Relaxed surfaces of Ni7Pt2B8 (C2/m)

Miller indices refer to the conventional cell with roughly a = 9.4 Å, b = 2.9 Å, c = 22.1 Å, beta = 81.6°. A slab's termination, or an adsorbate's site, needn't be the most stable one. Unless it was free, the lattice is the bulk crystal's, which may come from another functional.

A (001) slab (16 B, 14 Ni and 4 Pt atoms), relaxed in RPBE:
34
Lattice="2.9792 0 0 -1.4896 4.7742 0 0 0 34.937" pbc="T T F"
Pt 1.49 3.357 7.256
Pt 1.49 0.86 8.263
B 1.49 4.364 9.028
B 1.49 2.621 9.463
Ni 0 1.265 10.442
Ni 0 3.824 10.547
B 1.49 2.481 11.348
B 1.49 0.765 11.924
Ni 1.49 4.134 12.693
Ni 0 1.996 12.925
B 1.49 0.587 13.703
B 0 3.653 14.246
Ni 1.49 2.244 15.04
Ni 0 0.107 15.242
B 0 3.475 16.031
B 0 1.765 16.576
Ni 1.49 0.356 17.366
Ni 1.49 2.996 17.571
B 0 1.587 18.361
B 1.49 4.651 18.906
Ni 0 3.245 19.695
Ni 1.49 1.108 19.897
B 1.49 4.473 20.691
B 1.49 2.765 21.234
Ni 0 1.356 22.012
Ni 0 3.992 22.244
B 1.49 2.586 23.013
B 1.49 0.871 23.589
Ni 1.49 4.303 24.39
Ni 0 2.087 24.495
B 1.49 0.73 25.474
B 0 3.762 25.909
Pt 1.49 2.492 26.674
Pt 0 4.769 27.681

A (001) slab with H added as an adsorbate (48 B, 1 H, 42 Ni and 12 Pt atoms), relaxed in RPBE with the first 51 atoms held:
103
Lattice="-4.4688 4.7742 0 -4.4688 -4.7742 0 0 0 34.937" pbc="T T F"
Pt -5.958 -1.417 6.006
Pt -2.979 -1.417 6.006
Pt -4.469 3.357 6.006
Pt -7.448 0.86 7.013
Pt -4.469 0.86 7.013
Pt -1.49 0.86 7.013
B -5.958 -0.41 7.778
B -2.979 -0.41 7.778
B -4.469 4.364 7.778
B -5.958 -2.153 8.213
B -2.979 -2.153 8.213
B -4.469 2.621 8.213
Ni -4.469 -3.509 9.192
Ni -5.958 1.265 9.192
Ni -2.979 1.265 9.192
Ni -7.448 -0.951 9.297
Ni -4.469 -0.951 9.297
Ni -1.49 -0.951 9.297
B -5.958 -2.294 10.098
B -2.979 -2.294 10.098
B -4.469 2.481 10.098
B -7.448 0.765 10.674
B -4.469 0.765 10.674
B -1.49 0.765 10.674
Ni -5.958 -0.64 11.443
Ni -2.979 -0.64 11.443
Ni -4.469 4.134 11.443
Ni -4.469 -2.778 11.675
Ni -5.958 1.996 11.675
Ni -2.979 1.996 11.675
B -7.448 0.587 12.453
B -4.469 0.587 12.453
B -1.49 0.587 12.453
B -7.448 -1.121 12.996
B -4.469 -1.121 12.996
B -1.49 -1.121 12.996
Ni -5.958 -2.531 13.79
Ni -2.979 -2.531 13.79
Ni -4.469 2.244 13.79
Ni -4.469 -4.667 13.992
Ni -5.958 0.107 13.992
Ni -2.979 0.107 13.992
B -7.448 -1.299 14.781
B -4.469 -1.299 14.781
B -1.49 -1.299 14.781
B -4.469 -3.01 15.326
B -5.958 1.765 15.326
B -2.979 1.765 15.326
Ni -7.448 0.356 16.116
Ni -4.469 0.356 16.116
Ni -1.49 0.356 16.116
Ni -5.959 -1.778 16.324
Ni -2.981 -1.778 16.324
Ni -4.47 2.996 16.323
B -4.47 -3.185 17.111
B -5.961 1.59 17.111
B -2.98 1.59 17.11
B -5.96 -0.123 17.652
B -2.981 -0.123 17.652
B -4.471 4.653 17.651
Ni -7.45 -1.53 18.443
Ni -4.472 -1.528 18.446
Ni -1.494 -1.53 18.443
Ni -7.449 1.109 18.648
Ni -4.472 1.108 18.647
Ni -1.494 1.109 18.648
B -5.962 -0.301 19.439
B -2.983 -0.3 19.439
B -4.473 4.474 19.43
B -5.964 -2.008 19.985
B -2.982 -2.008 19.985
B -4.473 2.76 19.976
Ni -4.474 -3.412 20.761
Ni -5.966 1.353 20.765
Ni -2.981 1.353 20.765
Ni -7.467 -0.78 20.972
Ni -4.474 -0.782 20.995
Ni -1.481 -0.781 20.973
B -5.968 -2.179 21.765
B -2.982 -2.179 21.765
B -4.474 2.577 21.759
B -7.458 0.874 22.334
B -1.492 0.873 22.334
B -4.476 0.867 22.358
Ni -6.01 -0.481 23.109
Ni -2.942 -0.481 23.109
Ni -4.476 4.308 23.122
Ni -4.476 -2.677 23.242
Ni -5.971 2.089 23.245
Ni -2.981 2.088 23.245
B -7.474 0.743 24.239
B -4.477 0.721 24.176
B -1.478 0.743 24.239
B -7.474 -1.021 24.651
B -1.475 -1.021 24.652
B -4.476 -0.918 24.687
Pt -5.953 -2.246 25.41
Pt -2.998 -2.245 25.41
Pt -4.476 2.47 25.448
Pt -7.491 0.022 26.405
Pt -1.469 0.022 26.405
Pt -4.483 -0.003 26.549
H -4.487 -0.617 28.013

A (001) slab with H added as an adsorbate (48 B, 1 H, 42 Ni and 12 Pt atoms), relaxed in RPBE with the first 51 atoms held:
103
Lattice="-4.4688 4.7742 0 -4.4688 -4.7742 0 0 0 34.937" pbc="T T F"
Pt -5.958 -1.417 6.006
Pt -2.979 -1.417 6.006
Pt -4.469 3.357 6.006
Pt -7.448 0.86 7.013
Pt -4.469 0.86 7.013
Pt -1.49 0.86 7.013
B -5.958 -0.41 7.778
B -2.979 -0.41 7.778
B -4.469 4.364 7.778
B -5.958 -2.153 8.213
B -2.979 -2.153 8.213
B -4.469 2.621 8.213
Ni -4.469 -3.509 9.192
Ni -5.958 1.265 9.192
Ni -2.979 1.265 9.192
Ni -7.448 -0.951 9.297
Ni -4.469 -0.951 9.297
Ni -1.49 -0.951 9.297
B -5.958 -2.294 10.098
B -2.979 -2.294 10.098
B -4.469 2.481 10.098
B -7.448 0.765 10.674
B -4.469 0.765 10.674
B -1.49 0.765 10.674
Ni -5.958 -0.64 11.443
Ni -2.979 -0.64 11.443
Ni -4.469 4.134 11.443
Ni -4.469 -2.778 11.675
Ni -5.958 1.996 11.675
Ni -2.979 1.996 11.675
B -7.448 0.587 12.453
B -4.469 0.587 12.453
B -1.49 0.587 12.453
B -7.448 -1.121 12.996
B -4.469 -1.121 12.996
B -1.49 -1.121 12.996
Ni -5.958 -2.531 13.79
Ni -2.979 -2.531 13.79
Ni -4.469 2.244 13.79
Ni -4.469 -4.667 13.992
Ni -5.958 0.107 13.992
Ni -2.979 0.107 13.992
B -7.448 -1.299 14.781
B -4.469 -1.299 14.781
B -1.49 -1.299 14.781
B -4.469 -3.01 15.326
B -5.958 1.765 15.326
B -2.979 1.765 15.326
Ni -7.448 0.356 16.116
Ni -4.469 0.356 16.116
Ni -1.49 0.356 16.116
Ni -5.958 -1.779 16.323
Ni -2.98 -1.779 16.321
Ni -4.468 2.996 16.321
B -4.469 -3.186 17.111
B -5.958 1.588 17.111
B -2.979 1.589 17.111
B -5.958 -0.125 17.656
B -2.98 -0.124 17.654
B -4.468 4.65 17.654
Ni -7.449 -1.529 18.443
Ni -4.468 -1.529 18.443
Ni -1.49 -1.53 18.44
Ni -7.448 1.108 18.644
Ni -4.469 1.108 18.644
Ni -1.49 1.108 18.646
B -5.958 -0.304 19.443
B -2.979 -0.301 19.44
B -4.469 4.473 19.44
B -5.958 -2.009 19.986
B -2.979 -2.012 19.978
B -4.469 2.762 19.978
Ni -4.473 -3.416 20.755
Ni -5.958 1.35 20.754
Ni -2.975 1.358 20.755
Ni -7.456 -0.787 21.005
Ni -4.461 -0.787 21.005
Ni -1.49 -0.781 20.985
B -5.958 -2.182 21.771
B -2.977 -2.192 21.759
B -4.471 2.583 21.759
B -7.457 0.865 22.322
B -4.46 0.865 22.322
B -1.49 0.874 22.346
Ni -4.474 -2.683 23.248
Ni -5.958 -0.484 23.158
Ni -2.931 -0.48 23.15
Ni -5.958 2.079 23.234
Ni -2.974 2.091 23.248
Ni -4.517 4.294 23.15
B -7.476 0.699 24.139
B -4.441 0.699 24.139
B -1.49 0.74 24.259
B -1.49 -1.076 24.686
B -7.498 -0.951 24.768
B -4.419 -0.951 24.768
Pt -2.977 -2.385 25.441
Pt -5.958 -2.239 25.432
Pt -4.471 2.389 25.441
Pt -1.49 0.006 26.417
Pt -7.636 -0.078 26.629
Pt -4.281 -0.078 26.629
H -5.958 0.145 27.122

A (001) slab with S added as an adsorbate (48 B, 42 Ni, 12 Pt and 1 S atoms), relaxed in RPBE with the first 51 atoms held:
103
Lattice="-4.4688 4.7742 0 -4.4688 -4.7742 0 0 0 34.937" pbc="T T F"
Pt -5.958 -1.417 6.006
Pt -2.979 -1.417 6.006
Pt -4.469 3.357 6.006
Pt -7.448 0.86 7.013
Pt -4.469 0.86 7.013
Pt -1.49 0.86 7.013
B -5.958 -0.41 7.778
B -2.979 -0.41 7.778
B -4.469 4.364 7.778
B -5.958 -2.153 8.213
B -2.979 -2.153 8.213
B -4.469 2.621 8.213
Ni -4.469 -3.509 9.192
Ni -5.958 1.265 9.192
Ni -2.979 1.265 9.192
Ni -7.448 -0.951 9.297
Ni -4.469 -0.951 9.297
Ni -1.49 -0.951 9.297
B -5.958 -2.294 10.098
B -2.979 -2.294 10.098
B -4.469 2.481 10.098
B -7.448 0.765 10.674
B -4.469 0.765 10.674
B -1.49 0.765 10.674
Ni -5.958 -0.64 11.443
Ni -2.979 -0.64 11.443
Ni -4.469 4.134 11.443
Ni -4.469 -2.778 11.675
Ni -5.958 1.996 11.675
Ni -2.979 1.996 11.675
B -7.448 0.587 12.453
B -4.469 0.587 12.453
B -1.49 0.587 12.453
B -7.448 -1.121 12.996
B -4.469 -1.121 12.996
B -1.49 -1.121 12.996
Ni -5.958 -2.531 13.79
Ni -2.979 -2.531 13.79
Ni -4.469 2.244 13.79
Ni -4.469 -4.667 13.992
Ni -5.958 0.107 13.992
Ni -2.979 0.107 13.992
B -7.448 -1.299 14.781
B -4.469 -1.299 14.781
B -1.49 -1.299 14.781
B -4.469 -3.01 15.326
B -5.958 1.765 15.326
B -2.979 1.765 15.326
Ni -7.448 0.356 16.116
Ni -4.469 0.356 16.116
Ni -1.49 0.356 16.116
Ni -5.958 -1.778 16.325
Ni -2.98 -1.778 16.324
Ni -4.468 2.996 16.324
B -4.47 -3.185 17.111
B -5.958 1.588 17.109
B -2.978 1.589 17.111
B -2.981 -0.124 17.649
B -4.467 4.651 17.649
B -5.958 -0.123 17.654
Ni -7.446 -1.529 18.445
Ni -4.47 -1.529 18.445
Ni -1.49 -1.53 18.441
Ni -7.448 1.108 18.644
Ni -4.469 1.108 18.644
Ni -1.49 1.107 18.648
B -5.958 -0.3 19.443
B -2.982 -0.302 19.434
B -4.466 4.472 19.434
B -5.958 -2.005 19.986
B -2.979 -2.015 19.979
B -4.469 2.759 19.979
Ni -4.471 -3.415 20.757
Ni -5.958 1.35 20.764
Ni -2.977 1.359 20.757
Ni -7.458 -0.783 20.997
Ni -4.459 -0.783 20.997
Ni -1.49 -0.782 20.953
B -5.958 -2.173 21.767
B -2.974 -2.191 21.761
B -4.474 2.583 21.761
B -1.49 0.873 22.322
B -7.456 0.87 22.353
B -4.461 0.87 22.353
Ni -5.958 -0.472 23.136
Ni -2.918 -0.476 23.097
Ni -4.53 4.298 23.097
Ni -4.478 -2.679 23.241
Ni -2.97 2.095 23.241
Ni -5.958 2.089 23.25
B -7.501 0.706 24.189
B -4.416 0.706 24.189
B -1.49 0.733 24.254
B -1.49 -1.046 24.664
B -7.479 -0.947 24.712
B -4.438 -0.947 24.712
Pt -5.958 -2.264 25.405
Pt -3.004 -2.316 25.435
Pt -4.444 2.459 25.435
Pt -1.49 -0.009 26.412
Pt -7.382 -0.015 26.582
Pt -4.535 -0.015 26.582
S -5.958 -0.514 28.291

A (001) slab with S added as an adsorbate (48 B, 42 Ni, 12 Pt and 1 S atoms), relaxed in RPBE with the first 51 atoms held:
103
Lattice="-4.4688 4.7742 0 -4.4688 -4.7742 0 0 0 34.937" pbc="T T F"
Pt -5.958 -1.417 6.006
Pt -2.979 -1.417 6.006
Pt -4.469 3.357 6.006
Pt -7.448 0.86 7.013
Pt -4.469 0.86 7.013
Pt -1.49 0.86 7.013
B -5.958 -0.41 7.778
B -2.979 -0.41 7.778
B -4.469 4.364 7.778
B -5.958 -2.153 8.213
B -2.979 -2.153 8.213
B -4.469 2.621 8.213
Ni -4.469 -3.509 9.192
Ni -5.958 1.265 9.192
Ni -2.979 1.265 9.192
Ni -7.448 -0.951 9.297
Ni -4.469 -0.951 9.297
Ni -1.49 -0.951 9.297
B -5.958 -2.294 10.098
B -2.979 -2.294 10.098
B -4.469 2.481 10.098
B -7.448 0.765 10.674
B -4.469 0.765 10.674
B -1.49 0.765 10.674
Ni -5.958 -0.64 11.443
Ni -2.979 -0.64 11.443
Ni -4.469 4.134 11.443
Ni -4.469 -2.778 11.675
Ni -5.958 1.996 11.675
Ni -2.979 1.996 11.675
B -7.448 0.587 12.453
B -4.469 0.587 12.453
B -1.49 0.587 12.453
B -7.448 -1.121 12.996
B -4.469 -1.121 12.996
B -1.49 -1.121 12.996
Ni -5.958 -2.531 13.79
Ni -2.979 -2.531 13.79
Ni -4.469 2.244 13.79
Ni -4.469 -4.667 13.992
Ni -5.958 0.107 13.992
Ni -2.979 0.107 13.992
B -7.448 -1.299 14.781
B -4.469 -1.299 14.781
B -1.49 -1.299 14.781
B -4.469 -3.01 15.326
B -5.958 1.765 15.326
B -2.979 1.765 15.326
Ni -7.448 0.356 16.116
Ni -4.469 0.356 16.116
Ni -1.49 0.356 16.116
Ni -5.957 -1.779 16.323
Ni -2.979 -1.778 16.324
Ni -4.47 2.996 16.323
B -4.468 -3.185 17.111
B -5.959 1.589 17.111
B -2.979 1.588 17.109
B -5.958 -0.124 17.65
B -2.979 -0.123 17.654
B -4.47 4.651 17.65
Ni -7.448 -1.53 18.44
Ni -4.468 -1.529 18.445
Ni -1.491 -1.529 18.445
Ni -7.448 1.107 18.649
Ni -4.47 1.108 18.644
Ni -1.489 1.108 18.644
B -5.957 -0.302 19.435
B -2.979 -0.3 19.443
B -4.471 4.472 19.435
B -5.958 -2.015 19.978
B -2.979 -2.005 19.984
B -4.469 2.759 19.978
Ni -4.465 -3.416 20.758
Ni -5.962 1.358 20.758
Ni -2.979 1.35 20.761
Ni -7.448 -0.786 20.963
Ni -4.48 -0.784 20.998
Ni -1.478 -0.784 20.998
B -5.959 -2.191 21.762
B -2.979 -2.176 21.764
B -4.469 2.584 21.762
B -7.448 0.863 22.324
B -4.484 0.873 22.347
B -1.475 0.873 22.347
Ni -6.015 -0.483 23.113
Ni -2.979 -0.472 23.13
Ni -4.412 4.292 23.113
Ni -4.436 -2.682 23.247
Ni -5.991 2.092 23.247
Ni -2.979 2.091 23.245
B -4.517 0.709 24.173
B -1.441 0.709 24.173
B -7.448 0.728 24.273
B -7.448 -1.059 24.662
B -4.475 -0.947 24.712
B -1.483 -0.947 24.712
Pt -5.922 -2.321 25.421
Pt -4.506 2.453 25.421
Pt -2.979 -2.291 25.469
Pt -7.448 -0.053 26.424
Pt -4.43 -0.028 26.562
Pt -1.528 -0.028 26.562
S -2.979 -1.031 28.042

A (001) slab with S added as an adsorbate (48 B, 42 Ni, 12 Pt and 1 S atoms), relaxed in RPBE with the first 51 atoms held:
103
Lattice="-4.4688 4.7742 0 -4.4688 -4.7742 0 0 0 34.937" pbc="T T F"
Pt -5.958 -1.417 6.006
Pt -2.979 -1.417 6.006
Pt -4.469 3.357 6.006
Pt -7.448 0.86 7.013
Pt -4.469 0.86 7.013
Pt -1.49 0.86 7.013
B -5.958 -0.41 7.778
B -2.979 -0.41 7.778
B -4.469 4.364 7.778
B -5.958 -2.153 8.213
B -2.979 -2.153 8.213
B -4.469 2.621 8.213
Ni -4.469 -3.509 9.192
Ni -5.958 1.265 9.192
Ni -2.979 1.265 9.192
Ni -7.448 -0.951 9.297
Ni -4.469 -0.951 9.297
Ni -1.49 -0.951 9.297
B -5.958 -2.294 10.098
B -2.979 -2.294 10.098
B -4.469 2.481 10.098
B -7.448 0.765 10.674
B -4.469 0.765 10.674
B -1.49 0.765 10.674
Ni -5.958 -0.64 11.443
Ni -2.979 -0.64 11.443
Ni -4.469 4.134 11.443
Ni -4.469 -2.778 11.675
Ni -5.958 1.996 11.675
Ni -2.979 1.996 11.675
B -7.448 0.587 12.453
B -4.469 0.587 12.453
B -1.49 0.587 12.453
B -7.448 -1.121 12.996
B -4.469 -1.121 12.996
B -1.49 -1.121 12.996
Ni -5.958 -2.531 13.79
Ni -2.979 -2.531 13.79
Ni -4.469 2.244 13.79
Ni -4.469 -4.667 13.992
Ni -5.958 0.107 13.992
Ni -2.979 0.107 13.992
B -7.448 -1.299 14.781
B -4.469 -1.299 14.781
B -1.49 -1.299 14.781
B -4.469 -3.01 15.326
B -5.958 1.765 15.326
B -2.979 1.765 15.326
Ni -7.448 0.356 16.116
Ni -4.469 0.356 16.116
Ni -1.49 0.356 16.116
Ni -5.958 -1.779 16.322
Ni -2.979 -1.779 16.321
Ni -4.469 2.996 16.321
B -4.469 -3.186 17.111
B -5.958 1.588 17.111
B -2.979 1.588 17.111
B -5.958 -0.124 17.655
B -2.98 -0.124 17.654
B -4.468 4.65 17.654
Ni -7.448 -1.529 18.443
Ni -4.469 -1.529 18.443
Ni -1.49 -1.531 18.439
Ni -7.449 1.109 18.644
Ni -4.468 1.109 18.644
Ni -1.49 1.11 18.644
B -5.958 -0.306 19.44
B -2.979 -0.299 19.438
B -4.469 4.476 19.438
B -5.958 -2.009 19.991
B -2.98 -2.011 19.977
B -4.468 2.763 19.977
Ni -5.958 1.351 20.749
Ni -4.475 -3.412 20.758
Ni -2.973 1.362 20.758
Ni -7.463 -0.788 21.001
Ni -4.454 -0.788 21.001
Ni -1.49 -0.777 20.964
B -5.958 -2.174 21.784
B -2.973 -2.19 21.759
B -4.475 2.584 21.759
B -7.462 0.859 22.307
B -4.455 0.859 22.307
B -1.49 0.884 22.352
Ni -5.958 -0.5 23.124
Ni -2.904 -0.484 23.133
Ni -4.544 4.29 23.133
Ni -5.958 2.05 23.23
Ni -4.462 -2.684 23.273
Ni -2.986 2.09 23.273
B -7.487 0.68 24.107
B -4.43 0.68 24.107
B -1.49 0.752 24.282
B -1.49 -1.086 24.662
B -7.514 -0.916 24.792
B -4.403 -0.916 24.792
Pt -5.958 -2.212 25.445
Pt -2.968 -2.4 25.461
Pt -4.48 2.374 25.461
Pt -1.49 -0.01 26.403
Pt -7.71 -0.168 26.722
Pt -4.207 -0.168 26.722
S -5.958 1.19 27.377
